Relaxed structures: amorphous SiO2/HfO2 with an oxide layer of 75% Dy and 25% In

Each slab has the added oxide between SiO2 below and HfO2 above. Learned potentials melted, quenched and relaxed it. DFT then relaxed only its middle, for up to 12 steps.

A slab (Dy6Hf24In2O108Si24), relaxed in r2SCAN:
164
Lattice="10.5 0 0 0 10.5 0 0 0 29" pbc="T T F"
O 0.847 8.879 5.107
O 0.932 1.259 5.323
O 0.265 6.257 5.434
O 2.784 7.264 5.45
Si 1.23 7.497 5.877
O 1.045 3.868 6.028
Si 0.783 10.255 5.958
O 8.918 4.305 6.096
O 5.348 8.243 6.06
O 4.71 5.647 6.187
Si 10.377 4.962 6.341
Si 4.135 7.156 6.306
Si 1.398 2.364 6.452
O 9.794 10.191 6.555
O 8.168 1.87 6.678
O 4.761 0.127 6.844
O 2.973 2.084 6.753
O 6.418 3.913 6.874
O 2.071 10.156 6.977
Si 7.937 3.423 7.051
Si 5.804 9.42 7.128
O 7.31 9.97 7.059
Si 8.584 0.428 7.302
Si 3.33 0.616 7.383
Si 5.347 4.935 7.503
O 1.03 7.616 7.507
O 0.608 2.029 7.833
O 10.328 5.417 7.903
O 3.703 7.353 7.865
O 4.253 4.157 8.412
O 5.888 6.121 8.525
O 8.192 3.64 8.625
O 5.713 8.797 8.631
Si 0.256 6.779 8.672
O 9.165 0.664 8.823
Si 4.938 7.411 8.922
O 3.46 0.611 8.991
Si 0.04 1.517 9.234
O 9.498 7.456 9.423
O 1.489 6.539 9.731
Si 7.206 3.148 9.958
Si 4.146 3.932 10.003
O 1.188 0.77 10.12
O 7.05 1.569 10.076
O 10.227 2.825 10.125
Si 2.771 1.194 10.299
O 3.055 2.775 10.253
O 5.742 3.782 10.334
O 4.119 7.472 10.306
Si 2.783 6.582 10.706
O 3.457 5.119 10.841
O 7.266 7.227 10.962
Si 8.943 7.409 10.969
O 8.069 3.646 11.304
Dy 7.716 10.487 11.388
Si 9.496 2.838 11.548
O 3.487 0.693 11.639
O 9.167 8.861 11.688
O 9.547 6.228 11.824
O 9.326 1.32 12.095
O 2.266 7.157 12.101
Si 6.441 7.359 12.383
O 5.93 8.927 12.372
O 10.108 3.612 12.803
O 5.452 6.191 12.805
Si 3.692 1.34 13.147
Dy 8.465 5.076 13.24
O 4.155 2.873 13.271
O 7.613 7.212 13.59
O 7.541 10.363 13.612
Si 2.135 7.24 13.696
O 4.876 0.411 13.808
O 2.231 1.07 13.834
Si 6.025 9.781 13.838
Dy 0.066 1.825 14.113
Dy 9.368 8.766 14.072
Dy 4.613 4.739 14.249
O 0.571 7.23 14.209
O 2.944 8.491 14.258
O 2.624 5.823 14.381
O 1.338 3.416 14.973
O 6.833 4.862 14.975
O 5.923 8.784 15.055
O 0.125 10.279 15.062
O 9.478 5.006 15.229
In 2.177 9.986 15.318
Hf 0.897 5.421 15.523
Hf 6.72 6.989 15.617
O 9.138 2.002 15.814
O 8.503 8.102 15.969
O 3.253 0.918 16.325
O 4.281 3.781 16.296
O 4.863 6.624 16.253
Hf 2.458 2.799 16.447
In 8.216 3.887 16.504
O 0.624 6.774 17.013
O 1.6 4.513 17.224
O 7.434 6.173 17.371
Hf 9.698 0.966 17.51
O 1.05 1.845 17.626
Hf 9.415 7.555 17.676
O 10.455 9.463 17.742
O 6.045 2.614 17.889
Si 4.822 3.707 17.855
O 2.972 8.894 17.905
O 5.695 9.04 17.89
Dy 4.315 0.243 18.076
Hf 4.406 7.197 18.105
O 8.794 2.724 18.222
O 3.506 2.855 18.475
O 5.229 5.1 18.533
O 8.1 0.27 18.637
O 9.406 5.652 18.66
Hf 1.038 5.661 18.869
O 2.842 6.406 18.906
Hf 1.395 9.332 19.164
O 8.245 7.869 19.294
Hf 7.421 5.868 19.41
Hf 6.882 9.279 19.426
Hf 1.782 2.133 19.543
Hf 7.316 2.142 19.458
O 2.764 0.378 19.565
O 0.258 0.647 19.73
O 0.474 7.596 19.683
O 5.812 0.583 19.805
O 0.805 3.899 19.835
O 5.75 7.394 19.764
O 7.135 4.006 20.011
O 3.849 2.265 21.387
O 9.096 2.263 21.384
O 3.844 5.757 21.389
O 9.094 5.757 21.391
O 3.848 9.256 21.391
O 9.096 9.254 21.389
O 1.122 2.259 21.584
O 6.373 2.258 21.579
O 1.119 5.758 21.593
O 6.371 5.757 21.587
O 1.122 9.256 21.587
O 6.372 9.257 21.584
Hf 0.01 0.508 21.871
Hf 5.26 0.508 21.873
Hf 0.007 4.008 21.876
Hf 5.256 4.007 21.872
Hf 0.007 7.507 21.879
Hf 5.257 7.505 21.873
Hf 2.594 2.258 22.971
Hf 7.844 2.258 22.968
Hf 2.593 5.756 22.976
Hf 7.842 5.756 22.974
Hf 2.593 9.256 22.974
Hf 7.842 9.256 22.972
O 3.887 0.51 23.343
O 9.136 0.51 23.338
O 3.885 4.007 23.346
O 9.136 4.006 23.348
O 3.884 7.507 23.344
O 9.134 7.507 23.349
O 1.447 0.508 23.397
O 6.697 0.509 23.397
O 1.444 4.006 23.403
O 6.694 4.006 23.397
O 1.444 7.509 23.407
O 6.694 7.508 23.4
